Relaxed structures: I41/amd SrCu2O2(101) on I-42d CuGaS2(101)

2 cells of SrCu2O2(101) on 2 of CuGaS2(101), with [1-1-1] along [11-1]; the film is strained by +4.5% and −2.1% in the plane and −1.8% along its normal. The learned potential PET-MAD placed the film on the substrate, for up to three pairs of terminations. DFT then relaxed up to 6 Å on each side of the interface, with the rest of the substrate held and the rest of the film rigid, and the same atoms of each slab alone.

The interface (52 Cu, 20 Ga, 32 O, 40 S and 16 Sr atoms), relaxed in r2SCAN+rVV10:
160
Lattice="-2.6528 5.8653 0 -7.9583 -5.8653 0 0 0 56" pbc="T T F"
S -6.952 1.563 7.174
S -1.647 1.563 7.174
Cu -8.031 -5.598 7.728
Cu -5.378 0.267 7.728
Cu -8.263 -3.011 8.38
Cu -5.611 2.854 8.38
S -9.19 -0.915 8.68
S -3.884 -0.915 8.68
Ga -7.873 0.956 9.131
Ga -2.568 0.956 9.131
S -6.598 -3.18 9.837
S -3.945 2.685 9.837
Ga -5.313 -1.379 10.426
Ga -2.66 4.486 10.426
S -6.64 0.38 11.011
S -1.335 0.38 11.011
Cu -7.958 -3.727 11.588
Cu -5.305 2.138 11.588
S -9.282 -1.967 12.187
S -3.977 -1.967 12.187
Cu -7.958 -0.2 12.779
Cu -2.653 -0.2 12.779
S -6.632 -4.301 13.368
S -3.979 1.565 13.368
Ga -5.306 -2.533 13.962
Ga -2.653 3.332 13.962
S -6.634 -0.767 14.553
S -1.329 -0.767 14.553
Ga -7.958 -4.866 15.145
Ga -5.306 0.999 15.145
S -6.632 2.767 15.738
S -1.326 2.767 15.738
Cu -7.958 -1.333 16.328
Cu -2.653 -1.333 16.328
S -9.282 0.433 16.919
S -3.977 0.433 16.919
Cu -5.306 -3.666 17.511
Cu -2.653 2.199 17.511
S -6.632 -1.901 18.1
S -3.979 3.964 18.1
Ga -5.306 -0.134 18.694
Ga -2.653 5.732 18.694
S -6.634 1.633 19.285
S -1.329 1.633 19.285
Ga -7.958 -2.466 19.877
Ga -5.306 3.399 19.877
S -9.285 -0.699 20.47
S -3.979 -0.699 20.47
Cu -7.958 1.066 21.059
Cu -2.653 1.066 21.059
S -6.629 -3.033 21.651
S -3.977 2.832 21.651
Cu -5.306 -1.267 22.242
Cu -2.653 4.599 22.242
S -6.632 0.499 22.832
S -1.326 0.499 22.832
Ga -7.958 -3.599 23.425
Ga -5.306 2.266 23.425
S -9.287 -1.833 24.017
S -3.982 -1.833 24.017
Ga -7.959 -0.067 24.611
Ga -2.652 -0.067 24.601
S -6.633 -4.159 25.189
S -3.97 1.708 25.197
Cu -5.307 -2.402 25.794
Cu -2.611 3.443 25.812
S -1.284 -0.633 26.341
S -6.639 -0.644 26.38
Cu -7.99 -4.69 26.942
Cu -5.318 1.12 26.946
S -9.258 -2.915 27.63
S -6.641 2.873 27.57
Ga -2.617 -1.242 28.072
Ga -7.95 -1.1 28.212
S -3.887 0.558 28.625
S -9.285 0.673 28.686
Ga -5.33 -3.371 29.383
Ga -2.598 2.307 29.381
S -4.136 3.945 29.91
S -6.669 -1.623 29.986
O -2.017 1.63 31.017
O -7.523 1.855 31.054
Sr -5.216 1.173 31.163
Sr -7.492 -4.342 31.386
Cu -2.054 -0.328 31.353
O -10.25 -0.375 32.843
Cu -3.503 -1.699 32.91
O -4.797 -0.419 32.853
Cu -2.28 1.697 32.901
Cu -7.556 1.834 32.939
Cu -8.933 -1.625 33.041
Cu -3.533 4.129 32.982
Cu -6.135 -1.66 33.055
O -4.871 2.864 33.094
O -7.555 -2.77 33.404
O -7.558 1.231 34.709
O -2.271 1.233 34.714
Sr -7.568 -4.731 34.841
Sr -4.899 1.133 34.784
Cu -4.889 -2.885 35.32
Cu -2.275 2.992 35.288
O -4.887 -1.12 35.888
Sr -7.552 -1.049 35.853
Sr -2.261 -1.007 35.904
O -2.266 4.746 35.888
O -7.558 -3.218 37.103
O -4.905 2.647 37.103
Cu -6.233 -4.373 37.676
Cu -4.906 -1.44 37.674
Cu -6.237 1.497 37.672
Cu -3.58 1.492 37.676
Cu -0.931 1.497 37.672
Cu -2.253 4.425 37.674
O -7.559 0.34 38.247
O -2.253 0.339 38.247
Sr -7.559 -1.873 39.436
Sr -4.906 3.992 39.436
O -4.906 -1.858 39.467
O -2.253 4.007 39.467
Cu -10.211 -0.073 40.004
Cu -4.906 -0.073 40.004
O -7.559 -4.154 40.542
O -4.906 1.712 40.542
Sr -7.559 1.726 40.575
Sr -2.253 1.726 40.575
O -7.558 -0.486 41.763
O -2.253 -0.486 41.763
Cu -7.558 -4.573 42.334
Cu -8.889 -1.635 42.332
Cu -6.233 -1.641 42.337
Cu -3.584 -1.635 42.332
Cu -4.906 1.292 42.334
Cu -3.58 4.224 42.337
O -4.906 -2.794 42.907
O -2.253 3.072 42.907
O -7.574 -4.909 44.126
Sr -7.556 0.886 44.099
O -4.886 0.929 44.118
Sr -2.249 0.862 44.099
Cu -7.565 -3.138 44.669
Cu -4.897 2.696 44.659
O -7.559 -1.349 45.127
O -2.247 -1.406 45.176
Sr -4.893 -1.3 45.226
Sr -2.263 4.58 45.224
O -4.909 -3.174 46.799
O -2.232 2.706 46.799
Cu -6.235 -4.407 47.042
Cu -7.564 -1.582 46.96
Cu -6.196 1.497 47.046
Cu -4.904 3.941 46.995
Cu -3.621 1.54 47.093
Cu -0.846 1.534 47.087
O -10.199 0.206 47.267
O -4.896 0.226 47.264
Cu -2.23 0.073 48.358
O -7.564 -1.748 48.736
Sr -5.096 -1.665 48.766
O -4.908 4.161 48.833
Sr -2.066 4.198 48.786

The strained slab of I41/amd SrCu2O2(101) alone (32 Cu, 32 O and 16 Sr atoms), relaxed in r2SCAN+rVV10:
80
Lattice="-2.6528 5.8653 0 -7.9583 -5.8653 0 0 0 30.72" pbc="T T F"
O -2.257 1.583 6.52
Sr -7.358 -4.363 6.621
Sr -5.105 1.492 6.596
O -7.554 1.562 6.609
Cu -2.274 -0.17 7.048
O -10.229 -0.385 8.096
O -4.905 -0.372 8.098
Cu -3.631 -1.673 8.275
Cu -8.923 -1.649 8.318
Cu -6.225 -1.615 8.325
Cu -3.554 4.183 8.267
Cu -7.555 1.392 8.399
Cu -2.25 1.8 8.376
O -7.558 -2.842 8.563
O -4.923 2.999 8.568
Sr -7.572 -4.719 10.145
Sr -4.892 1.124 10.152
O -7.557 1.187 10.233
O -2.256 1.254 10.19
Cu -4.9 -2.894 10.701
Cu -2.261 3.014 10.714
O -4.888 -1.121 11.232
O -2.272 4.781 11.243
Sr -7.557 -1.042 11.261
Sr -2.255 -1.016 11.266
O -7.559 -3.222 12.458
O -4.906 2.643 12.458
Cu -6.234 -4.377 13.032
Cu -4.906 -1.444 13.029
Cu -6.237 1.494 13.027
Cu -3.581 1.488 13.032
Cu -0.932 1.494 13.027
Cu -2.253 4.421 13.029
O -7.559 0.336 13.602
O -2.253 0.336 13.602
Sr -7.559 -1.877 14.791
O -4.906 -1.862 14.822
Sr -4.907 3.988 14.791
O -2.253 4.003 14.822
Cu -10.212 -0.077 15.36
Cu -4.906 -0.077 15.36
O -7.559 -4.158 15.897
Sr -7.559 1.722 15.93
O -4.906 1.708 15.897
Sr -2.253 1.722 15.93
O -7.559 -0.49 17.119
O -2.253 -0.49 17.119
Cu -7.559 -4.577 17.69
Cu -8.89 -1.639 17.688
Cu -6.234 -1.645 17.693
Cu -3.584 -1.639 17.688
Cu -4.906 1.288 17.69
Cu -3.581 4.221 17.693
O -4.906 -2.797 18.263
O -2.253 3.068 18.263
O -7.575 -4.913 19.482
Sr -7.557 0.882 19.455
O -4.887 0.925 19.473
Sr -2.249 0.858 19.455
Cu -7.565 -3.142 20.025
Cu -4.897 2.692 20.015
O -7.56 -1.353 20.483
O -2.247 -1.41 20.531
Sr -4.894 -1.304 20.582
Sr -2.263 4.576 20.58
O -4.909 -3.178 22.155
O -2.232 2.702 22.154
Cu -7.564 -1.586 22.315
Cu -6.236 -4.411 22.398
Cu -6.196 1.493 22.401
Cu -3.621 1.536 22.449
Cu -0.847 1.53 22.443
Cu -4.905 3.937 22.351
O -10.199 0.202 22.623
O -4.896 0.223 22.62
Cu -2.23 0.069 23.713
O -7.565 -1.752 24.091
Sr -5.096 -1.669 24.121
Sr -2.067 4.194 24.142
O -4.909 4.157 24.188

The interface (52 Cu, 20 Ga, 32 O, 40 S and 16 Sr atoms), relaxed in r2SCAN+rVV10:
160
Lattice="-2.6528 5.8653 0 -7.9583 -5.8653 0 0 0 56" pbc="T T F"
S -9.284 -0.834 7.043
S -3.979 -0.834 7.043
S -6.692 -3.13 8.031
S -4.04 2.735 8.031
Ga -8.339 0.771 8.169
Ga -3.034 0.771 8.169
Ga -5.313 -1.472 8.723
Ga -2.661 4.394 8.723
S -6.557 0.371 9.452
S -1.252 0.371 9.452
Cu -7.859 -3.69 9.912
Cu -5.207 2.175 9.912
S -9.297 -1.992 10.553
S -3.992 -1.992 10.553
Cu -7.992 -0.219 11.134
Cu -2.686 -0.22 11.134
S -6.631 -4.296 11.746
S -3.979 1.569 11.746
Ga -5.306 -2.533 12.335
Ga -2.653 3.332 12.335
S -6.634 -0.767 12.927
S -1.329 -0.767 12.927
Ga -7.958 -4.866 13.518
Ga -5.306 0.999 13.518
S -6.632 2.767 14.112
S -1.326 2.767 14.112
Cu -7.958 -1.333 14.701
Cu -2.653 -1.333 14.701
S -9.282 0.433 15.293
S -3.977 0.433 15.293
Cu -5.306 -3.666 15.884
Cu -2.653 2.199 15.884
S -6.632 -1.901 16.474
S -3.979 3.964 16.474
Ga -5.306 -0.134 17.067
Ga -2.653 5.732 17.067
S -6.634 1.633 17.659
S -1.329 1.633 17.659
Ga -7.958 -2.466 18.25
Ga -5.306 3.399 18.25
S -9.285 -0.699 18.844
S -3.979 -0.699 18.844
Cu -7.958 1.066 19.433
Cu -2.653 1.066 19.433
S -6.629 -3.033 20.025
S -3.977 2.832 20.025
Cu -5.306 -1.267 20.616
Cu -2.653 4.599 20.616
S -6.632 0.499 21.205
S -1.326 0.499 21.205
Ga -7.958 -3.599 21.799
Ga -5.306 2.266 21.799
S -9.287 -1.833 22.391
S -3.982 -1.833 22.391
Ga -7.958 -0.067 22.982
Ga -2.653 -0.067 22.982
S -6.632 -4.165 23.576
S -3.979 1.701 23.576
Cu -5.306 -2.4 24.165
Cu -2.653 3.466 24.165
S -6.61 -0.63 24.753
S -1.331 -0.644 24.758
Cu -8.006 -4.723 25.306
Cu -5.29 1.133 25.373
S -6.595 2.933 25.927
S -1.343 2.906 25.933
Ga -7.943 -1.232 26.511
Ga -2.609 -1.19 26.582
S -9.241 0.583 26.989
S -3.901 0.624 27.119
Ga -5.303 -3.504 27.655
Ga -2.564 2.385 27.814
S -6.679 -1.824 28.329
Cu -5.594 0.123 28.389
S -3.96 4.115 28.381
Cu -0.096 0.186 28.562
S -6.983 1.508 29.528
S -1.381 1.714 29.586
Cu -8.796 0.636 30.381
Cu -4.06 -2.765 30.902
Cu -9.406 -2.452 30.881
O -9.72 -0.669 31.309
Sr -6.537 -1.013 31.437
O -4.122 -1.019 31.45
Sr -1.672 -0.706 31.351
O -6.682 0.886 32.892
Cu -5.406 -3.761 33.015
O -1.514 1.042 32.967
Cu -5.441 2.239 33.033
Cu -8.123 -3.597 33.056
Cu -9.454 -0.442 33.12
Cu -2.776 2.36 33.06
Cu -4.094 -0.775 33.258
O -4.158 3.525 33.327
O -6.701 -2.505 33.432
Sr -1.432 -0.441 34.943
O -9.372 -0.451 34.956
Sr -6.744 -0.472 34.957
O -4.08 -0.478 35.06
Cu -9.395 -2.242 35.435
Cu -4.076 -2.262 35.532
Sr -6.737 -4.072 36.009
O -6.736 1.82 36.014
Sr -4.08 1.782 36.026
O -1.428 1.862 36.009
O -6.735 -1.903 37.235
O -4.083 3.962 37.235
Cu -5.404 -0.754 37.804
Cu -8.06 -0.748 37.809
Cu -2.755 -0.748 37.809
Cu -6.735 2.184 37.806
Cu -1.43 2.184 37.806
Cu -2.751 5.112 37.804
O -9.388 0.404 38.38
O -4.082 0.404 38.38
Sr -6.735 -3.248 39.568
O -6.735 2.602 39.599
Sr -4.082 2.617 39.568
O -1.429 2.602 39.599
Cu -6.735 0.817 40.137
Cu -1.429 0.817 40.137
Sr -9.388 -0.983 40.707
O -6.735 -0.968 40.674
Sr -4.082 -0.982 40.707
O -1.429 -0.968 40.674
O -6.735 -4.636 41.896
O -4.082 1.23 41.896
Cu -8.06 -3.481 42.47
Cu -5.404 -3.486 42.465
Cu -6.735 -0.548 42.467
Cu -1.43 -0.548 42.467
Cu -5.408 2.385 42.47
Cu -2.751 2.379 42.465
O -9.388 -2.328 43.04
O -4.082 -2.328 43.04
Sr -9.392 -0.118 44.232
Sr -4.084 -0.142 44.232
O -6.755 -0.185 44.251
O -1.414 -0.213 44.259
Cu -6.744 -1.952 44.792
Cu -4.076 3.882 44.802
O -6.742 -3.716 45.309
O -4.081 2.093 45.26
Sr -6.747 2.044 45.359
Sr -1.42 2.03 45.357
O -9.409 -1.962 46.931
O -4.079 -1.948 46.932
Cu -6.737 -3.197 47.128
Cu -4.077 2.326 47.092
Cu -8.02 -0.796 47.226
Cu -5.445 -0.753 47.178
Cu -2.753 -0.714 47.175
Cu -2.836 5.075 47.22
O -6.745 0.517 47.397
O -1.442 0.538 47.4
Cu -9.411 0.67 48.49
Sr -6.545 2.409 48.898
Sr -1.616 2.411 48.919
O -4.077 2.492 48.868
O -6.733 -3.417 48.965
